Relaxed surfaces of LiBiO3 (Pnna)

Miller indices refer to the conventional cell with roughly a = 5.4 Å, b = 5.1 Å, c = 8.9 Å. A slab's termination, or an adsorbate's site, needn't be the most stable one. Unless it was free, the lattice is the bulk crystal's, which may come from another functional.

A (010) slab (12 Bi, 12 Li and 36 O atoms), relaxed in r2SCAN with the first 26 atoms held:
60
Lattice="5.4399 0 0 0 8.937 0 0 0 29.5264" pbc="T T F"
O 5.006 3.708 12.252
O 2.286 5.229 12.252
O 2.321 2.234 12.438
O 5.041 6.703 12.438
O 5.006 0.76 12.624
O 2.286 8.177 12.624
Bi 1.36 0.852 13.693
Li 4.08 2.71 13.693
Li 1.36 6.227 13.693
Bi 4.08 8.085 13.693
O 3.154 0.76 14.763
O 0.434 8.177 14.763
O 0.398 2.234 14.949
O 3.118 6.703 14.949
O 3.154 3.708 15.135
O 0.434 5.229 15.135
Li 4.08 1.758 16.205
Bi 1.36 3.617 16.205
Bi 4.08 5.32 16.205
Li 1.36 7.179 16.205
O 5.006 3.708 17.274
O 2.286 5.229 17.274
O 2.321 2.234 17.46
O 5.041 6.703 17.46
O 5.006 0.76 17.646
O 2.286 8.177 17.646
O 1.589 3.477 7.082
O 2.34 2.638 7.573
O 5.001 6.535 7.575
O 2.248 8.202 7.624
O 5.074 0.83 7.698
Li 1.184 6.394 8.593
Bi 4.096 7.994 8.552
Bi 1.335 0.705 8.85
Li 4.205 2.421 8.807
O 3.217 0.81 9.688
O 0.418 2.253 9.942
O 0.386 8.138 9.87
O 3.079 6.727 9.951
O 3.153 3.693 10.088
O 0.443 5.208 10.088
Bi 4.08 5.341 11.146
Li 4.048 1.748 11.245
Bi 1.364 3.633 11.2
Li 1.384 7.115 11.199
Li 1.367 6.188 18.636
Bi 1.355 0.903 18.738
Bi 4.08 8.117 18.684
Li 5.012 3.877 19.151
O 3.085 0.652 19.904
O 3.175 6.674 19.909
O 0.385 8.207 19.858
O 0.548 2.344 19.971
O 0.543 5.167 20.164
Li 4.182 2.027 20.497
O 3.532 3.829 20.87
Li 1.46 6.917 20.881
Bi 1.486 3.85 21.515
Bi 4.116 5.818 21.56
O 2.135 5.766 22.321

A (010) slab (12 Bi, 12 Li and 36 O atoms), relaxed in r2SCAN with the first 26 atoms held:
60
Lattice="5.4399 0 0 0 8.937 0 0 0 29.5264" pbc="T T F"
O 5.006 3.708 12.252
O 2.286 5.229 12.252
O 2.321 2.234 12.438
O 5.041 6.703 12.438
O 5.006 0.76 12.624
O 2.286 8.177 12.624
Bi 1.36 0.852 13.693
Li 4.08 2.71 13.693
Li 1.36 6.227 13.693
Bi 4.08 8.085 13.693
O 3.154 0.76 14.763
O 0.434 8.177 14.763
O 0.398 2.234 14.949
O 3.118 6.703 14.949
O 3.154 3.708 15.135
O 0.434 5.229 15.135
Li 4.08 1.758 16.205
Bi 1.36 3.617 16.205
Bi 4.08 5.32 16.205
Li 1.36 7.179 16.205
O 5.006 3.708 17.274
O 2.286 5.229 17.274
O 2.321 2.234 17.46
O 5.041 6.703 17.46
O 5.006 0.76 17.646
O 2.286 8.177 17.646
O 1.562 3.495 7.103
O 2.317 2.608 7.498
O 4.994 6.529 7.577
O 2.244 8.193 7.628
O 5.071 0.825 7.696
Li 1.183 6.38 8.587
Bi 4.092 7.992 8.552
Bi 1.329 0.701 8.848
Li 4.195 2.423 8.807
O 3.212 0.817 9.68
O 0.419 2.254 9.936
O 0.379 8.139 9.872
O 3.078 6.73 9.955
O 3.153 3.698 10.088
O 0.443 5.212 10.09
Bi 4.078 5.34 11.146
Li 4.042 1.749 11.246
Bi 1.364 3.634 11.197
Li 1.38 7.112 11.197
Li 1.364 6.186 18.635
Bi 1.355 0.903 18.736
Bi 4.08 8.117 18.683
Li 5.007 3.876 19.15
O 3.084 0.649 19.905
O 3.175 6.674 19.909
O 0.384 8.205 19.858
O 0.548 2.343 19.971
O 0.541 5.166 20.164
Li 4.182 2.023 20.497
O 3.534 3.828 20.869
Li 1.462 6.919 20.881
Bi 1.486 3.847 21.511
Bi 4.117 5.818 21.558
O 2.135 5.763 22.32

A (010) slab (12 Bi, 12 Li and 36 O atoms), relaxed in r2SCAN with the first 26 atoms held:
60
Lattice="5.4399 0 0 0 8.937 0 0 0 29.3406" pbc="T T F"
O 5.006 3.708 12.066
O 2.286 5.229 12.066
O 2.321 2.234 12.252
O 5.041 6.703 12.252
O 5.006 0.76 12.438
O 2.286 8.177 12.438
Bi 1.36 0.852 13.508
Li 4.08 2.71 13.508
Li 1.36 6.227 13.508
Bi 4.08 8.085 13.508
O 3.154 0.76 14.577
O 0.434 8.177 14.577
O 0.398 2.234 14.763
O 3.118 6.703 14.763
O 3.154 3.708 14.949
O 0.434 5.229 14.949
Li 4.08 1.758 16.019
Bi 1.36 3.617 16.019
Bi 4.08 5.32 16.019
Li 1.36 7.179 16.019
O 5.006 3.708 17.088
O 2.286 5.229 17.088
O 2.321 2.234 17.274
O 5.041 6.703 17.274
O 5.006 0.76 17.46
O 2.286 8.177 17.46
O 4.956 0.812 7.493
O 2.279 2.391 7.534
O 4.999 6.546 7.535
O 2.236 8.125 7.493
Li 4.009 2.503 8.375
Li 1.289 6.434 8.375
Bi 1.352 0.864 8.472
Bi 4.072 8.073 8.473
O 3.158 0.695 9.63
O 0.438 8.242 9.63
O 0.37 2.234 9.785
O 3.09 6.703 9.785
O 3.176 3.687 9.918
O 0.456 5.25 9.918
Li 4.124 1.761 10.968
Bi 1.364 3.614 10.978
Bi 4.084 5.323 10.978
Li 1.404 7.176 10.968
Li 3.97 2.741 18.361
Li 1.325 6.147 18.495
Bi 4.087 8.094 18.512
Bi 1.355 0.863 18.565
O 0.428 8.145 19.639
O 3.131 0.695 19.686
O 3.16 6.661 19.704
O 0.416 2.199 19.837
O 3.06 3.598 19.825
O 0.522 5.234 20.269
Li 4.13 2.04 20.684
Bi 3.989 5.086 20.838
Li 1.549 6.86 20.869
Bi 1.33 3.454 21.392
O 4.711 3.529 22.039
O 2.477 5.53 22.084

A (011) slab (12 Bi, 12 Li and 36 O atoms), relaxed in r2SCAN with the first 24 atoms held:
60
Lattice="5.4399 0 0 0 10.2514 0 0 0 27.6173" pbc="T T F"
Li 4.08 0.303 11.608
O 3.154 2.527 11.631
Li 1.36 5.428 11.608
O 2.286 7.652 11.631
O 0.434 3.852 12.376
O 5.006 8.978 12.376
Bi 1.36 1.923 12.519
Bi 4.08 7.049 12.519
O 2.321 0.103 12.936
O 3.118 5.228 12.936
Bi 4.08 3.408 13.353
Bi 1.36 8.534 13.353
O 5.006 1.479 13.496
O 0.434 6.604 13.496
O 2.286 2.804 14.241
O 3.154 7.93 14.241
Li 1.36 5.028 14.264
Li 4.08 10.154 14.264
O 5.041 3.998 15.125
O 0.398 9.124 15.125
O 3.154 0.066 16.009
Li 1.36 2.968 15.986
O 2.286 5.192 16.009
Li 4.08 8.094 15.986
O 2.956 5.301 7.201
Li 1.927 6.974 7.281
O 5.284 1.2 7.842
O 0.312 6.234 7.825
Bi 4.192 9.484 7.878
Bi 1.339 4.276 8.159
O 2.385 2.439 8.584
O 3.135 7.679 8.595
O 0.573 9.035 8.827
Bi 4.048 5.855 8.984
Bi 1.348 0.749 9.102
O 4.953 3.977 9.223
O 3.242 0.076 9.615
Li 3.999 2.424 9.739
O 2.229 5.185 9.843
Li 1.417 7.546 9.869
O 5.037 6.504 10.728
O 0.349 1.254 10.797
O 5.042 6.505 16.675
O 0.469 1.389 16.788
Bi 4.089 4.62 16.865
Bi 1.375 9.678 16.939
O 3.102 2.793 17.269
O 2.379 7.894 17.326
Bi 4.06 0.953 17.696
Bi 1.384 6.076 17.8
O 0.393 4.106 17.935
O 5.026 9.272 17.929
Li 1.412 2.386 18.417
O 2.28 0.413 18.623
O 3.232 5.451 18.628
Li 4.326 7.473 18.571
O 5.032 1.939 19.548
O 0.38 6.542 19.45
Li 4.822 4.929 19.746
O 4.316 2.889 20.064

A (103) slab (16 Bi, 16 Li and 48 O atoms), relaxed in r2SCAN with the first 40 atoms held:
80
Lattice="5.0221 0 0 0 18.6065 0 0 0 25.7737" pbc="T T F"
O 3.767 0.724 10.736
O 3.581 3.786 10.732
O 3.581 6.902 10.705
O 3.767 10.027 10.736
O 3.952 13.089 10.732
O 3.952 16.205 10.705
Li 0 2.495 11.163
Li 2.511 11.798 11.163
Bi 2.511 8.519 11.487
Bi 0 17.823 11.487
Bi 2.511 5.316 11.674
Bi 0 14.619 11.674
Li 2.511 2.037 11.998
Li 0 11.341 11.998
O 1.07 0.746 12.429
O 1.256 3.808 12.425
O 1.441 10.049 12.429
O 1.256 13.112 12.425
O 1.441 6.933 12.456
O 1.07 16.237 12.456
O 3.952 2.37 13.318
O 3.767 5.495 13.349
O 3.581 8.557 13.345
O 3.581 11.673 13.318
O 3.767 14.798 13.349
O 3.952 17.86 13.345
Li 0 7.266 13.776
Li 2.511 16.569 13.776
Bi 0 3.988 14.099
Bi 2.511 13.291 14.099
Bi 0 0.784 14.287
Bi 2.511 10.087 14.287
Li 2.511 6.809 14.611
Li 0 16.112 14.611
O 1.07 5.517 15.042
O 1.256 8.58 15.038
O 1.441 14.821 15.042
O 1.256 17.883 15.038
O 1.07 2.401 15.069
O 1.441 11.705 15.069
O 4.643 6.793 7.65
O 2.891 16.096 7.65
O 3.836 7.948 7.95
O 3.697 17.251 7.95
O 3.881 5.641 8.076
O 3.652 14.945 8.076
Bi 2.525 3.739 8.878
Li 2.496 6.906 8.857
Bi 5.008 13.042 8.878
Li 0.015 16.209 8.857
Bi 2.541 0.414 9.001
Bi 4.993 9.718 9.001
Li 4.997 6.371 9.55
Li 2.536 15.675 9.55
O 1.38 2.19 9.755
O 1.49 5.291 9.787
O 1.287 8.298 9.768
O 1.132 11.493 9.755
O 1.021 14.594 9.787
O 1.224 17.602 9.768
O 3.798 1.005 16.005
O 4.001 4.012 15.987
O 3.891 7.114 16.019
O 3.735 10.308 16.005
O 3.532 13.315 15.987
O 3.643 16.417 16.019
Li 2.486 2.932 16.224
Li 0.025 12.235 16.224
Bi 0.029 8.889 16.773
Bi 2.482 18.192 16.773
Li 5.007 2.397 16.916
Bi 0.014 5.564 16.895
Li 2.526 11.701 16.916
Bi 2.497 14.867 16.895
O 1.37 3.662 17.697
O 1.141 12.965 17.697
O 1.325 1.355 17.824
O 1.186 10.659 17.824
O 2.132 2.51 18.123
O 0.38 11.814 18.123
